Relaxed structures: Fm-3m HfO2(110) on Fd-3m Gd2Sn2O7(110)

4 cells of HfO2(110) on 1 of Gd2Sn2O7(110), with [1-10] along [1-10]; the film is strained by +3.5% and +3.5% in the plane and −2.9% along its normal. The learned potential PET-MAD placed the film on the substrate, for up to three pairs of terminations. DFT then relaxed up to 6 Å on each side of the interface, with the rest of the substrate held and the rest of the film rigid, and the same atoms of each slab alone.

The interface (20 Gd, 44 Hf, 158 O and 20 Sn atoms), relaxed in r2SCAN+rVV10:
242
Lattice="7.375 0 0 0 10.4299 0 0 0 51.2" pbc="T T F"
O 1.717 2.606 6.726
O 5.655 2.608 6.727
Sn 7.374 3.713 6.985
Gd 3.686 3.908 7.033
O 1.496 5.179 7.148
O 5.879 5.178 7.149
O 3.687 5.889 8.383
Sn 1.758 6.423 8.719
Sn 5.617 6.423 8.719
O 0 7.39 8.686
O 3.686 10.334 8.672
O 7.374 0.163 8.841
Gd 1.851 1.314 8.754
Gd 5.525 1.315 8.752
O 3.686 2.787 8.8
O -0.001 2.985 8.829
O 2.146 7.835 10.136
O 5.227 7.836 10.137
O 1.62 5.188 10.31
O 5.757 5.188 10.31
Sn 3.687 9.184 10.412
Gd 0 9.181 10.455
Sn 0.001 3.899 10.597
Gd 3.689 3.805 10.702
O 1.586 2.621 10.871
O 5.789 2.622 10.873
O 2.111 10.4 10.872
O 5.262 10.401 10.872
O 0 0.397 12.392
Sn 1.844 1.304 12.392
Sn 5.531 1.304 12.392
O 3.688 2.21 12.392
O 0 4.818 12.392
O 3.688 5.215 12.392
Gd 1.844 6.519 12.392
Gd 5.531 6.519 12.392
O 0 7.822 12.392
O 3.688 8.22 12.392
O 2.125 0 13.954
O 5.25 0 13.954
O 1.563 2.608 13.954
O 5.812 2.608 13.954
Sn 0 3.911 14.235
Gd 3.688 3.911 14.235
Gd 0 9.126 14.235
Sn 3.688 9.126 14.235
O 1.563 5.215 14.516
O 5.812 5.215 14.516
O 2.125 7.822 14.516
O 5.25 7.822 14.516
O 0 0 16.079
Gd 1.844 1.304 16.079
Gd 5.531 1.304 16.079
O 3.688 2.608 16.079
O 0 3.005 16.079
O 3.688 5.612 16.079
Sn 1.844 6.519 16.079
Sn 5.531 6.519 16.079
O 0 7.425 16.079
O 3.688 10.033 16.079
O 1.563 5.215 17.642
O 5.812 5.215 17.642
O 2.125 7.822 17.642
O 5.25 7.822 17.642
Sn 0 3.911 17.923
Gd 3.688 3.911 17.923
Gd 0 9.126 17.923
Sn 3.688 9.126 17.923
O 2.125 0 18.204
O 5.25 0 18.204
O 1.563 2.608 18.204
O 5.812 2.608 18.204
O 0 0.423 19.707
Sn 1.833 1.288 19.747
Sn 5.542 1.288 19.749
O 3.689 5.254 19.709
Gd 5.528 6.549 19.732
Gd 1.847 6.55 19.729
O 3.688 2.203 19.773
O 7.371 4.818 19.752
O 7.374 7.835 19.8
O 3.689 8.215 19.828
O 2.108 10.369 21.244
O 5.272 10.367 21.247
O 1.53 2.595 21.318
O 5.844 2.593 21.322
Gd 3.692 3.921 21.54
Sn 0 3.92 21.59
Sn 3.689 9.164 21.722
O 1.578 5.21 21.813
O 5.803 5.211 21.828
Gd 7.367 9.098 21.772
O 2.132 7.874 22.083
O 5.232 7.866 22.096
O 0.004 0.19 23.321
Gd 1.915 1.272 23.263
Gd 5.466 1.277 23.287
O 3.692 5.597 23.32
O 3.685 2.729 23.351
Sn 1.816 6.401 23.412
Sn 5.558 6.394 23.436
O 3.688 10.287 23.439
O 7.37 3.324 23.545
O 7.369 7.243 23.458
O 1.833 5.598 25.224
Gd 3.68 3.914 25.265
O 5.471 5.609 25.295
O 1.77 2.31 25.377
O 5.602 2.314 25.394
Sn 7.362 3.305 25.532
O 0.163 4.602 26.994
O 3.51 7.526 27.02
O 3.563 10.367 26.989
O 3.733 2.447 27.142
O 6.725 9.96 27.073
Hf 1.713 6.341 27.23
Hf 5.275 6.469 27.236
O 7.221 7.238 27.214
Hf 5.479 1.1 27.292
Hf 2.04 1.357 27.263
O 0.012 2.061 27.299
O 3.562 5.016 27.255
Hf 3.51 9.048 28.583
O 1.611 0.029 28.734
Hf 7.228 8.885 28.675
Hf 3.771 3.73 28.841
O 5.539 5.238 28.812
O 1.734 7.884 28.814
O 5.312 7.916 28.837
O 5.527 2.648 28.912
O 1.907 2.689 28.885
Hf 0.031 3.681 28.902
O 1.591 5.263 28.923
O 5.133 0.08 29.008
Hf 1.827 0.992 30.646
O 7.356 2.141 30.574
O 3.616 4.708 30.588
O 7.207 4.751 30.639
O 7.24 7.345 30.602
O 3.283 9.789 30.55
O 7.209 9.972 30.557
Hf 5.565 1.115 30.684
O 3.628 2.006 30.65
Hf 5.416 6.311 30.67
Hf 1.715 6.355 30.674
O 3.569 7.21 30.707
O 1.718 2.454 32.374
O 5.406 2.454 32.374
Hf 3.562 3.739 32.374
Hf 7.25 3.739 32.374
O 1.718 5.024 32.373
O 5.406 5.024 32.373
O 1.718 7.668 32.374
O 5.406 7.668 32.374
Hf 3.562 8.954 32.374
Hf 7.25 8.954 32.374
O 1.718 10.239 32.373
O 5.406 10.239 32.373
Hf 1.718 1.131 34.104
Hf 5.406 1.131 34.104
O 3.562 2.417 34.104
O 7.249 2.417 34.104
O 3.562 5.061 34.104
O 7.249 5.061 34.104
Hf 1.718 6.346 34.104
Hf 5.406 6.346 34.104
O 3.562 7.632 34.104
O 7.249 7.632 34.104
O 3.562 10.276 34.104
O 7.249 10.276 34.104
O 1.718 2.454 35.834
O 5.406 2.454 35.834
Hf 3.562 3.739 35.834
Hf 7.25 3.739 35.834
O 1.718 5.024 35.834
O 5.406 5.024 35.834
O 1.718 7.668 35.834
O 5.406 7.668 35.834
Hf 3.562 8.954 35.834
Hf 7.25 8.954 35.834
O 1.718 10.239 35.834
O 5.406 10.239 35.834
Hf 1.718 1.131 37.564
Hf 5.406 1.131 37.564
O 3.562 2.417 37.564
O 7.249 2.417 37.564
O 3.562 5.061 37.565
O 7.249 5.061 37.565
Hf 1.718 6.346 37.564
Hf 5.406 6.346 37.564
O 3.562 7.632 37.564
O 7.249 7.632 37.564
O 3.562 10.276 37.565
O 7.249 10.276 37.565
O 1.718 2.454 39.295
O 5.406 2.454 39.295
Hf 3.562 3.739 39.295
Hf 7.25 3.739 39.295
O 1.718 5.024 39.294
O 5.406 5.024 39.294
O 1.718 7.668 39.295
O 5.406 7.668 39.295
Hf 3.562 8.954 39.295
Hf 7.25 8.954 39.295
O 1.718 10.239 39.294
O 5.406 10.239 39.294
Hf 1.717 1.131 40.947
Hf 5.405 1.131 40.947
Hf 1.717 6.346 40.947
Hf 5.405 6.346 40.947
O 3.563 2.414 41.024
O 7.251 2.414 41.024
O 3.564 5.069 41.025
O 7.251 5.069 41.025
O 3.563 7.629 41.024
O 7.251 7.629 41.024
O 3.564 10.284 41.025
O 7.251 10.284 41.025
O 1.72 2.458 42.756
O 5.408 2.458 42.756
O 1.72 5.008 42.758
O 5.408 5.008 42.758
O 1.72 7.673 42.756
O 5.408 7.673 42.756
O 1.72 10.223 42.758
O 5.408 10.223 42.758
Hf 3.565 3.739 42.94
Hf 7.253 3.739 42.94
Hf 3.565 8.954 42.94
Hf 7.253 8.954 42.94
Hf 1.72 1.13 44.264
Hf 5.407 1.13 44.264
Hf 1.72 6.345 44.264
Hf 5.407 6.345 44.264
O 3.563 2.357 44.514
O 7.251 2.357 44.514
O 3.564 5.128 44.515
O 7.252 5.128 44.515
O 3.563 7.572 44.514
O 7.251 7.572 44.514
O 3.564 10.342 44.515
O 7.252 10.342 44.515

The strained slab of Fm-3m HfO2(110) alone (44 Hf and 88 O atoms), relaxed in r2SCAN+rVV10:
132
Lattice="7.375 0 0 0 10.4299 0 0 0 30.72" pbc="T T F"
O 3.521 0.06 6.591
O 3.702 2.521 6.633
O 3.599 5.275 6.592
O 3.418 7.736 6.633
O 7.371 2.083 6.786
O 0.477 4.782 6.763
O 7.125 7.298 6.786
O 6.642 9.996 6.764
Hf 1.955 1.475 6.941
Hf 5.166 6.69 6.941
Hf 5.402 1.159 7.01
Hf 1.718 6.374 7.01
Hf 3.731 3.957 8.166
Hf 3.389 9.172 8.166
O 1.635 0.104 8.345
Hf 7.365 3.689 8.331
O 5.485 5.319 8.345
Hf 7.131 8.904 8.331
O 5.495 2.696 8.463
O 1.921 2.756 8.496
O 1.626 7.911 8.463
O 5.199 7.971 8.496
O 5.048 0.125 8.655
O 2.071 5.339 8.654
O 7.337 2.14 10.229
O 3.921 4.413 10.169
O 7.298 4.755 10.173
O 7.158 7.355 10.229
O 3.199 9.628 10.169
O 7.196 9.97 10.173
Hf 1.794 0.986 10.326
Hf 5.326 6.2 10.326
Hf 5.554 1.131 10.354
O 3.601 1.794 10.433
Hf 1.565 6.346 10.354
O 3.518 7.009 10.433
O 1.716 2.428 12.006
O 5.403 2.428 12.006
Hf 3.56 3.713 12.006
Hf 7.247 3.713 12.006
O 1.716 4.998 12.006
O 5.403 4.998 12.006
O 1.716 7.643 12.006
O 5.403 7.643 12.006
Hf 3.56 8.928 12.006
Hf 7.247 8.928 12.006
O 1.716 10.213 12.006
O 5.403 10.213 12.006
Hf 1.716 1.105 13.736
Hf 5.404 1.105 13.736
O 3.559 2.391 13.736
O 7.247 2.391 13.736
O 3.559 5.035 13.736
O 7.247 5.035 13.736
Hf 1.716 6.32 13.736
Hf 5.404 6.32 13.736
O 3.559 7.606 13.736
O 7.247 7.606 13.736
O 3.559 10.25 13.736
O 7.247 10.25 13.736
O 1.716 2.428 15.466
O 5.403 2.428 15.466
Hf 3.56 3.713 15.466
Hf 7.247 3.713 15.466
O 1.716 4.998 15.466
O 5.403 4.998 15.466
O 1.716 7.643 15.466
O 5.403 7.643 15.466
Hf 3.56 8.928 15.466
Hf 7.247 8.928 15.466
O 1.716 10.213 15.466
O 5.403 10.213 15.466
Hf 1.716 1.105 17.197
Hf 5.404 1.105 17.197
O 3.559 2.391 17.196
O 7.247 2.391 17.196
O 3.559 5.035 17.197
O 7.247 5.035 17.197
Hf 1.716 6.32 17.197
Hf 5.404 6.32 17.197
O 3.559 7.606 17.196
O 7.247 7.606 17.196
O 3.559 10.25 17.197
O 7.247 10.25 17.197
O 1.716 2.428 18.927
O 5.403 2.428 18.927
Hf 3.56 3.713 18.927
Hf 7.247 3.713 18.927
O 1.716 4.998 18.926
O 5.403 4.998 18.926
O 1.716 7.643 18.927
O 5.403 7.643 18.927
Hf 3.56 8.928 18.927
Hf 7.247 8.928 18.927
O 1.716 10.213 18.926
O 5.403 10.213 18.926
Hf 1.715 1.105 20.58
Hf 5.402 1.105 20.58
Hf 1.715 6.321 20.58
Hf 5.402 6.321 20.58
O 3.561 2.388 20.656
O 7.248 2.388 20.656
O 3.561 5.043 20.657
O 7.249 5.043 20.657
O 3.561 7.603 20.656
O 7.248 7.603 20.656
O 3.561 10.258 20.657
O 7.249 10.258 20.657
O 1.718 2.432 22.389
O 5.405 2.432 22.389
O 1.718 4.982 22.391
O 5.405 4.982 22.391
O 1.718 7.647 22.389
O 5.405 7.647 22.389
O 1.718 10.197 22.391
O 5.405 10.197 22.391
Hf 3.563 3.713 22.573
Hf 7.25 3.713 22.573
Hf 3.563 8.928 22.573
Hf 7.25 8.928 22.573
Hf 1.717 1.104 23.896
Hf 5.405 1.104 23.896
Hf 1.717 6.319 23.896
Hf 5.405 6.319 23.896
O 3.561 2.331 24.146
O 7.248 2.331 24.146
O 3.562 5.102 24.147
O 7.249 5.102 24.147
O 3.561 7.546 24.146
O 7.248 7.546 24.146
O 3.562 10.316 24.147
O 7.249 10.316 24.147
